Relaxed structures: P-3m1 La2O2S(0001) on Fd-3m Si(111)

1 cell of La2O2S(0001) on 1 of Si(111), with [1-210] along [10-1]; the film is strained by −5.0% and −5.0% in the plane and +4.5% along its normal. The learned potential PET-MAD placed the film on the substrate, for up to three pairs of terminations. DFT then relaxed up to 6 Å on each side of the interface, with the rest of the substrate held and the rest of the film rigid, and the same atoms of each slab alone.

The interface (1 H, 6 La, 6 O, 3 S and 16 Si atoms), relaxed in r2SCAN+rVV10:
32
Lattice="3.8403 0 0 -1.9202 3.3258 0 0 0 60.48" pbc="T T F"
H 0.012 0.006 7.329
Si 0.009 0.004 8.823
Si 1.928 1.111 9.579
Si 1.929 1.112 11.928
Si 0.01 2.22 12.708
Si 0 2.217 15.055
Si 0 0 15.838
Si 0 0 18.19
Si 1.92 1.109 18.974
Si 1.92 1.109 21.326
Si 0 2.217 22.11
Si 0 2.217 24.461
Si 0 0 25.245
Si 3.834 0.003 27.597
Si 1.908 1.115 28.36
Si 1.9 1.119 30.714
Si -0.025 2.23 31.459
O -0.026 2.231 33.146
La 1.915 1.11 34.299
S 3.835 0.002 36.13
La -0.008 2.22 38.159
O 1.915 1.11 38.862
O -0.006 2.219 40.683
La 1.914 1.11 41.38
S 3.834 0.002 43.396
La -0.006 2.219 45.412
O 1.915 1.11 46.108
O -0.006 2.219 47.929
La 1.913 1.106 48.622
S 3.83 0 50.64
La -0.009 2.215 52.663
O 1.913 1.106 53.327

The strained slab of P-3m1 La2O2S(0001) alone (6 La, 6 O and 3 S atoms), relaxed in r2SCAN+rVV10:
15
Lattice="3.8403 0 0 -1.9202 3.3258 0 0 0 33.6" pbc="T T F"
O -0.004 2.215 6.867
La 1.916 1.107 7.537
S 1.916 3.323 9.55
La -0.004 2.215 11.565
O 1.917 1.106 12.266
O -0.004 2.215 14.087
La 1.916 1.106 14.784
S 1.916 3.324 16.799
La -0.003 2.215 18.815
O 1.917 1.106 19.512
O -0.004 2.215 21.333
La 1.915 1.102 22.026
S 1.913 3.322 24.044
La -0.006 2.211 26.066
O 1.915 1.102 26.731
